Relaxed structures from a DFT study of the coincidence interface of Al(111) with Al-terminated α-Al2O3(0001)

They can include metastable forms and reference structures, such as a clean host or a free molecule. Learned potentials proposed many of the starting structures, and made any amorphous part.

A slab (Al105O48), relaxed in r2SCAN with the first 153 atoms held:
153
Lattice="8.4746 4.8928 0 -8.4746 4.8928 0 0 0 31.6298" pbc="T T F"
Al 4.085 4.262 5.01
Al 2.681 6.709 5.01
Al -2.97 1.82 5.017
Al -0.147 1.813 5.01
Al 2.68 1.816 5.001
Al -7.206 4.265 4.992
Al -4.386 4.264 5.005
Al -1.56 4.259 5.018
Al 1.269 4.265 5.021
Al 6.921 4.266 5.004
Al -2.979 6.707 5.006
Al -0.142 6.709 5.01
Al -1.553 0.999 7.342
Al 1.269 0.995 7.332
Al -2.976 3.446 7.341
Al -0.147 3.446 7.345
Al 2.685 3.446 7.339
Al 5.503 3.442 7.338
Al -5.797 3.451 7.336
Al -4.386 5.894 7.337
Al -1.558 5.894 7.341
Al 1.268 5.897 7.344
Al 4.086 5.896 7.339
Al -0.144 8.343 7.331
Al -0.14 0.182 9.621
Al -4.391 2.631 9.625
Al -1.564 2.635 9.635
Al 1.268 2.629 9.633
Al 4.093 2.63 9.624
Al -5.804 5.076 9.629
Al -2.974 5.083 9.627
Al -0.148 5.081 9.638
Al 2.682 5.074 9.635
Al 5.5 5.075 9.638
Al -1.555 7.526 9.626
Al 1.267 7.528 9.633
Al -2.974 1.818 11.921
Al -0.15 1.823 11.917
Al 2.677 1.812 11.929
Al -7.216 4.253 11.945
Al -4.391 4.261 11.913
Al -1.561 4.269 11.935
Al 1.276 4.259 11.93
Al 4.096 4.261 11.946
Al 6.919 4.256 11.925
Al -2.971 6.704 11.932
Al -0.143 6.709 11.942
Al 2.674 6.7 11.924
Al -1.545 0.975 14.208
Al 1.245 0.982 14.219
Al -5.797 3.433 14.222
Al -3.013 3.447 14.196
Al 2.692 3.438 14.229
Al -0.138 3.465 14.208
Al -4.384 5.913 14.233
Al 1.242 5.89 14.245
Al 4.091 5.909 14.233
Al 5.522 3.419 14.26
Al -1.552 5.915 14.278
Al -0.182 8.339 14.31
Al -1.577 2.625 16.372
Al 1.291 2.61 16.473
Al -5.802 5.088 16.49
Al -2.99 5.072 16.478
Al 2.68 5.084 16.494
Al 5.516 5.061 16.454
Al 1.257 7.543 16.498
Al 4.165 2.607 16.616
Al -4.394 2.668 16.645
Al -0.187 5.073 16.621
Al -0.157 0.182 16.714
Al -1.402 2.47 18.843
Al 2.787 4.961 19.061
Al -0.167 5.075 19.234
Al -4.321 2.652 19.256
Al -4.174 7.278 19.252
Al -8.463 4.887 19.351
O 2.796 3.316 19.764
O 1.375 5.759 19.833
O 4.195 5.799 19.794
O -1.471 1.02 20.027
O -2.719 3.264 19.992
O -0.136 3.278 19.986
O -4.323 5.689 20.046
O 1.377 0.879 20.089
O -5.705 3.349 20.103
O 5.61 3.321 20.073
O -1.499 5.832 20.093
O -0.073 8.172 20.071
Al 1.464 2.575 20.718
Al -2.881 4.962 20.84
Al 5.478 4.973 20.77
Al 1.38 7.32 20.796
Al -5.731 4.947 21.063
Al -1.471 7.44 21.059
Al -1.474 2.458 21.441
O 2.627 1.8 22.118
O -4.136 4.204 22.147
O 0.101 6.674 22.124
O 1.285 3.996 22.236
O -1.564 4.141 22.219
O 6.891 4.221 22.155
O -2.834 6.429 22.184
O 5.547 6.431 22.172
O 1.411 8.904 22.186
O -0.031 1.715 22.273
O 4.277 4.179 22.251
O 2.678 6.627 22.275
Al -0.121 5.06 22.879
Al -4.272 7.297 22.903
Al -0.021 9.759 22.923
Al -4.282 2.579 22.968
Al 2.746 4.923 22.978
Al 1.286 2.431 23.38
Al -2.882 4.94 23.444
Al 5.636 4.881 23.394
Al 1.379 7.471 23.422
O 2.815 3.382 24.232
O 1.348 5.653 24.235
O -3.015 3.252 24.344
O -1.305 5.634 24.303
O 4.072 5.767 24.299
O -4.292 5.911 24.289
O -0.035 8.324 24.315
O 1.213 0.817 24.352
O -5.604 3.269 24.372
O 5.522 3.267 24.382
O 6.918 5.634 24.501
O 0.054 3.25 24.575
Al -5.719 4.981 25.331
Al -1.44 7.368 25.333
Al -1.522 2.454 25.446
Al 4.216 2.495 25.595
Al -4.331 2.555 25.631
Al -0.059 4.896 25.603
Al 8.412 4.913 25.646
Al 2.793 4.948 25.655
Al 1.216 2.515 26.187
Al 5.69 4.932 26.218
O 2.751 1.696 26.295
O -2.934 1.751 26.443
O -0.098 6.538 26.374
O -2.825 6.615 26.415
O -0.211 1.603 26.516
O -1.44 4.049 26.47
O 4.168 4.111 26.451
O -7.066 4.221 26.455
O -4.4 4.174 26.461
O 1.387 4.222 26.511
O 2.804 6.549 26.512
O -1.376 8.863 26.469
Al -2.886 4.932 26.61
Al 1.34 7.426 26.582

A slab (Al107O48), relaxed in r2SCAN with the first 2 atoms held:
155
Lattice="8.4746 4.8928 0 -8.4746 4.8928 0 0 0 43.9675" pbc="T T F"
O -4.262 3.963 11.648
Al 5.646 6.52 26.235
Al 4.234 2.444 7.32
Al -0.004 4.89 7.321
Al 8.471 4.89 7.32
Al 4.233 7.336 7.32
O 2.733 1.627 7.358
O 0.039 1.706 7.358
O 1.454 3.998 7.358
O -1.505 4.074 7.358
O 6.97 4.074 7.358
O -4.198 4.152 7.358
O 4.277 4.152 7.358
O -2.783 6.445 7.358
O 5.691 6.445 7.358
O 2.732 6.52 7.358
O 0.04 6.599 7.358
O 1.454 8.892 7.358
Al -1.416 2.444 8.158
Al -5.654 4.89 8.157
Al 2.821 4.89 8.158
Al -1.416 7.337 8.158
Al 1.409 2.444 8.463
Al -2.829 4.89 8.463
Al 5.646 4.89 8.464
Al 1.409 7.337 8.463
O -1.395 0.924 9.462
O -2.743 3.185 9.461
O -0.111 3.222 9.461
O -5.632 3.37 9.461
O 2.842 3.371 9.461
O -6.981 5.632 9.461
O 1.494 5.631 9.461
O -4.348 5.669 9.461
O 4.126 5.669 9.462
O -1.395 5.817 9.461
O -2.743 8.078 9.462
O -0.111 8.115 9.461
Al 4.233 2.444 10.367
Al -0.004 4.89 10.367
Al 8.471 4.89 10.367
Al 4.234 7.337 10.367
Al -1.416 2.444 10.744
Al -5.654 4.89 10.744
Al 2.821 4.89 10.744
Al -1.416 7.337 10.744
O -0.026 1.517 11.649
O -2.914 1.703 11.649
O 4.212 3.964 11.649
O -7.152 4.149 11.648
O -1.309 4.112 11.649
O 1.323 4.149 11.649
O -0.025 6.41 11.649
O -5.546 6.559 11.648
O -2.914 6.596 11.649
O 2.928 6.558 11.649
O -1.309 9.005 11.649
Al 1.409 2.444 12.647
Al -2.829 4.89 12.647
Al 5.646 4.89 12.648
Al 1.408 7.337 12.647
Al 4.233 2.444 12.952
Al -0.004 4.89 12.953
Al 8.471 4.89 12.952
Al 4.234 7.337 12.952
O 1.363 0.889 13.751
Al -1.416 2.444 13.79
O 2.777 3.182 13.752
O -2.874 3.336 13.752
O 0.085 3.261 13.752
O 5.6 3.336 13.752
Al -5.654 4.89 13.792
Al 2.821 4.891 13.79
O -1.46 5.628 13.752
O 7.015 5.628 13.752
O -4.153 5.707 13.751
O 4.322 5.707 13.752
O 1.363 5.782 13.752
Al -1.417 7.337 13.79
O 2.778 8.075 13.751
O 0.085 8.153 13.752
Al -1.415 2.445 23.905
Al 1.41 2.445 23.912
Al -5.654 4.89 23.893
Al -2.829 4.888 23.912
Al -0.004 4.89 23.894
Al 2.82 4.89 23.905
Al 5.646 4.89 23.917
Al 8.472 4.891 23.905
Al -4.242 7.335 23.905
Al -1.416 7.335 23.905
Al 1.407 7.338 23.912
Al 4.232 7.338 23.905
Al -0.005 1.628 26.235
Al -4.243 4.075 26.23
Al -1.415 4.075 26.231
Al 1.408 4.075 26.231
Al 4.235 4.075 26.235
Al 7.057 4.076 26.235
Al -5.653 6.52 26.23
Al -2.829 6.522 26.235
Al -0.004 6.52 26.231
Al 2.822 6.521 26.235
Al 1.41 8.968 26.23
Al -1.408 0.818 28.518
Al -5.651 3.264 28.525
Al -2.829 3.251 28.521
Al -0.007 3.264 28.525
Al 2.828 3.263 28.521
Al -7.064 5.701 28.525
Al -4.246 5.706 28.525
Al -1.411 5.706 28.525
Al 1.406 5.701 28.525
Al 4.225 5.71 28.518
Al -2.828 8.143 28.518
Al -0.011 8.156 28.521
Al -1.411 2.448 30.836
Al 1.415 2.449 30.824
Al -8.472 4.892 30.836
Al -5.654 4.89 30.844
Al -2.828 4.882 30.824
Al -0.004 4.89 30.843
Al 2.815 4.892 30.836
Al 5.646 4.89 30.806
Al -4.243 7.331 30.836
Al -1.415 7.33 30.836
Al 1.401 7.34 30.824
Al 4.229 7.341 30.836
Al 0.003 1.631 33.123
Al -7.067 4.082 33.13
Al -4.247 4.071 33.13
Al -1.408 4.069 33.134
Al 1.41 4.085 33.134
Al 4.234 4.076 33.1
Al 7.058 4.075 33.1
Al -5.647 6.518 33.13
Al -2.829 6.514 33.123
Al -0.013 6.517 33.134
Al 2.815 6.525 33.123
Al 5.646 6.521 33.1
Al -2.82 3.201 35.421
Al 2.867 3.296 35.421
Al 5.645 3.271 35.427
Al 4.244 5.701 35.427
Al 7.048 5.699 35.427
Al -0.058 8.174 35.421
Al -5.583 3.266 35.472
Al -0.051 3.261 35.481
Al -7.095 5.642 35.472
Al -1.391 5.746 35.481
Al 1.431 5.664 35.481
Al -4.282 5.763 35.472
Al 1.5 2.45 37.582
Al -2.869 4.808 37.582
Al 1.357 7.413 37.582

A slab (Al107O48), relaxed in r2SCAN with the first 2 atoms held:
155
Lattice="8.4746 4.8928 0 -8.4746 4.8928 0 0 0 42.0822" pbc="T T F"
O -4.26 3.964 14.108
Al 5.641 6.523 28.699
Al 1.358 0.793 6.447
Al -4.243 5.757 6.447
Al 2.857 8.126 6.447
Al -1.378 0.818 6.521
Al -2.85 3.238 6.457
Al -0.011 3.307 6.457
Al 2.844 3.258 6.457
Al -1.381 5.686 6.457
Al 1.365 5.682 6.457
Al 4.203 5.743 6.521
Al -2.853 8.114 6.521
Al -0.021 8.179 6.457
Al 1.388 2.442 8.588
Al -2.829 4.907 8.588
Al 1.414 7.327 8.588
Al 4.251 2.531 9.026
Al -0.009 4.892 8.955
Al 8.38 4.868 9.026
Al 4.291 7.276 9.026
O 0.106 1.696 9.794
O 2.703 1.693 9.776
O 1.387 3.939 9.804
O -4.136 4.143 9.776
O 4.255 4.11 9.846
O 7.011 4.083 9.846
O -1.532 4.16 9.804
O -2.835 6.39 9.794
O 5.656 6.483 9.846
O 0.118 6.577 9.804
O 2.701 6.589 9.794
O 1.405 8.84 9.776
Al -1.434 2.447 10.62
Al -5.659 4.892 10.593
Al 2.821 4.88 10.62
Al -1.414 7.348 10.62
Al 5.641 4.892 10.875
Al 1.393 2.445 11.216
Al -2.829 4.901 11.216
Al 1.409 7.329 11.216
O -1.408 0.967 11.918
O -0.134 3.207 11.945
O -5.645 3.401 11.931
O -6.957 5.625 11.931
O -4.375 5.649 11.931
O 1.512 5.626 11.945
O 4.089 5.642 11.918
O -1.405 5.843 11.945
O -2.708 8.066 11.918
O -2.717 3.218 11.972
O 2.794 3.383 11.972
O -0.104 8.074 11.972
Al 4.248 2.469 12.767
Al -0.009 4.892 12.803
Al 8.435 4.897 12.767
Al 4.238 7.309 12.767
Al -1.428 2.434 13.231
Al -5.659 4.892 13.239
Al 2.828 4.892 13.231
Al -1.428 7.349 13.231
O -0.018 1.516 14.097
O -2.934 1.695 14.096
O 4.222 3.958 14.096
O -7.161 4.144 14.108
O -1.313 4.122 14.11
O 1.31 4.148 14.11
O -0.024 6.406 14.11
O -5.555 6.567 14.108
O -2.928 6.587 14.097
O 2.918 6.572 14.097
O -1.316 9.023 14.096
Al 1.405 2.446 15.117
Al -2.834 4.89 15.117
Al 5.641 4.892 15.1
Al 1.402 7.339 15.117
Al 4.227 2.443 15.384
Al -0.009 4.892 15.402
Al 8.468 4.892 15.384
Al 4.227 7.34 15.384
O 1.357 0.888 16.211
O 2.778 3.187 16.209
O -2.879 3.33 16.209
O 0.077 3.262 16.217
O 5.596 3.333 16.201
O -1.463 5.632 16.217
O 7.013 5.633 16.201
O -4.16 5.711 16.211
O 4.313 5.71 16.201
O 1.359 5.781 16.217
O 2.776 8.077 16.211
O 0.073 8.158 16.209
Al -1.421 2.444 16.297
Al -5.659 4.892 16.279
Al 2.817 4.893 16.297
Al -1.423 7.339 16.297
Al -1.422 2.445 26.382
Al 1.403 2.445 26.382
Al 4.228 2.445 26.382
Al -5.659 4.892 26.382
Al -2.834 4.892 26.382
Al -0.009 4.892 26.382
Al 2.816 4.892 26.382
Al 5.641 4.892 26.382
Al 8.465 4.892 26.382
Al -1.422 7.338 26.382
Al 1.403 7.338 26.382
Al 4.228 7.338 26.382
Al -0.009 1.63 28.699
Al 2.816 1.63 28.699
Al -4.246 4.076 28.699
Al -1.422 4.076 28.699
Al 1.403 4.076 28.699
Al 4.228 4.076 28.699
Al 7.053 4.076 28.699
Al -2.834 6.523 28.699
Al -0.009 6.523 28.699
Al 2.816 6.523 28.699
Al 1.403 8.969 28.699
Al 1.403 0.814 30.986
Al -2.834 3.261 30.986
Al -0.009 3.261 30.986
Al 2.816 3.261 30.986
Al 5.641 3.261 30.986
Al -4.247 5.707 30.986
Al -1.422 5.707 30.986
Al 1.403 5.707 30.986
Al 4.228 5.707 30.986
Al 7.053 5.707 30.986
Al -0.009 8.154 30.986
Al 2.816 8.154 30.986
Al -1.422 2.445 33.273
Al 1.403 2.445 33.273
Al 4.228 2.445 33.273
Al -5.659 4.892 33.273
Al -2.834 4.892 33.273
Al -0.009 4.892 33.273
Al 2.816 4.892 33.273
Al 5.641 4.892 33.273
Al 8.465 4.892 33.273
Al -1.422 7.338 33.273
Al 1.403 7.338 33.273
Al 4.228 7.338 33.273
Al -0.009 1.63 35.59
Al 2.816 1.63 35.59
Al -4.247 4.076 35.59
Al -1.422 4.076 35.59
Al 1.403 4.076 35.59
Al 4.228 4.076 35.59
Al 7.053 4.076 35.59
Al -2.834 6.523 35.59
Al -0.009 6.523 35.59
Al 2.816 6.523 35.59
Al 5.641 6.523 35.59
Al 1.403 8.969 35.59

A slab (Al104O48), relaxed in r2SCAN with the first 2 atoms held:
152
Lattice="8.4746 4.8928 0 -8.4746 4.8928 0 0 0 41.9343" pbc="T T F"
O -4.263 3.963 11.653
Al 5.645 6.521 26.234
Al 4.233 2.444 7.325
Al -0.004 4.89 7.325
Al 8.47 4.89 7.325
Al 4.233 7.336 7.325
O 2.732 1.627 7.363
O 0.039 1.706 7.363
O 1.453 3.998 7.363
O -1.506 4.073 7.363
O 6.969 4.073 7.363
O -4.198 4.152 7.363
O 4.276 4.152 7.363
O -2.784 6.445 7.363
O 5.691 6.445 7.363
O 2.732 6.52 7.363
O 0.039 6.598 7.363
O 1.453 8.891 7.363
Al -1.417 2.444 8.162
Al -5.654 4.89 8.162
Al 2.821 4.89 8.162
Al -1.417 7.336 8.162
Al 1.408 2.444 8.468
Al -2.829 4.89 8.468
Al 5.645 4.89 8.468
Al 1.408 7.336 8.468
O -1.395 0.924 9.466
O -2.744 3.185 9.466
O -0.111 3.222 9.466
O -5.633 3.37 9.466
O 2.842 3.37 9.466
O -6.981 5.631 9.466
O 1.494 5.631 9.466
O -4.349 5.669 9.466
O 4.126 5.669 9.466
O -1.395 5.817 9.466
O -2.744 8.078 9.466
O -0.111 8.115 9.466
Al 4.233 2.444 10.371
Al -0.004 4.89 10.371
Al 8.47 4.89 10.371
Al 4.233 7.336 10.371
Al -1.417 2.444 10.748
Al -5.654 4.89 10.748
Al 2.821 4.89 10.748
Al -1.417 7.336 10.748
O -0.026 1.517 11.653
O -2.915 1.702 11.653
O 4.212 3.963 11.653
O -7.152 4.149 11.653
O -1.31 4.112 11.653
O 1.322 4.149 11.653
O -0.026 6.41 11.653
O -5.547 6.558 11.653
O -2.915 6.595 11.653
O 2.928 6.558 11.653
O -1.31 9.005 11.653
Al 1.408 2.444 12.651
Al -2.829 4.89 12.651
Al 5.645 4.89 12.651
Al 1.408 7.336 12.651
Al 4.233 2.444 12.957
Al -0.004 4.89 12.957
Al 8.47 4.89 12.957
Al 4.233 7.336 12.957
O 1.363 0.889 13.756
Al -1.417 2.444 13.794
O 2.777 3.182 13.756
O -2.874 3.335 13.756
O 0.084 3.26 13.756
O 5.6 3.335 13.756
Al -5.654 4.89 13.794
Al 2.821 4.89 13.794
O -1.46 5.628 13.756
O 7.014 5.628 13.756
O -4.153 5.707 13.756
O 4.322 5.707 13.756
O 1.363 5.782 13.756
Al -1.417 7.336 13.794
O 2.777 8.075 13.756
O 0.084 8.153 13.756
Al -1.417 2.444 23.912
Al 1.408 2.444 23.912
Al 4.233 2.444 23.912
Al -5.654 4.89 23.912
Al -2.829 4.89 23.912
Al -0.004 4.89 23.912
Al 2.821 4.89 23.912
Al 5.645 4.89 23.912
Al 8.47 4.89 23.912
Al -1.417 7.336 23.912
Al 1.408 7.336 23.912
Al 4.233 7.336 23.912
Al -0.004 1.628 26.234
Al 2.821 1.628 26.234
Al -4.242 4.075 26.234
Al -1.417 4.075 26.234
Al 1.408 4.075 26.234
Al 4.233 4.075 26.234
Al 7.058 4.075 26.234
Al -2.829 6.521 26.234
Al -0.004 6.521 26.234
Al 2.821 6.521 26.234
Al 1.408 8.967 26.234
Al 1.408 0.813 28.523
Al -2.829 3.259 28.523
Al -0.004 3.259 28.523
Al 2.821 3.259 28.523
Al 5.645 3.259 28.523
Al -4.242 5.706 28.523
Al -1.417 5.706 28.523
Al 1.408 5.706 28.523
Al 4.233 5.706 28.523
Al 7.058 5.706 28.523
Al -0.004 8.152 28.523
Al 2.821 8.152 28.523
Al -1.417 2.444 30.833
Al 1.408 2.444 30.833
Al 4.233 2.444 30.833
Al -5.654 4.89 30.833
Al -2.829 4.89 30.833
Al -0.004 4.89 30.833
Al 2.821 4.89 30.833
Al 5.645 4.89 30.833
Al 8.47 4.89 30.833
Al -1.417 7.336 30.833
Al 1.408 7.336 30.833
Al 4.233 7.336 30.833
Al -0.004 1.628 33.122
Al 2.821 1.628 33.122
Al -4.242 4.075 33.122
Al -1.417 4.075 33.122
Al 1.408 4.075 33.122
Al 4.233 4.075 33.122
Al 7.058 4.075 33.122
Al -2.829 6.521 33.122
Al -0.004 6.521 33.122
Al 2.821 6.521 33.122
Al 5.645 6.521 33.122
Al 1.408 8.967 33.122
Al 1.408 0.813 35.444
Al -2.829 3.259 35.444
Al -0.004 3.259 35.444
Al 2.821 3.259 35.444
Al 5.645 3.259 35.444
Al -4.242 5.706 35.444
Al -1.417 5.706 35.444
Al 1.408 5.706 35.444
Al 4.233 5.706 35.444
Al 7.058 5.706 35.444
Al -0.004 8.152 35.444
Al 2.821 8.152 35.444
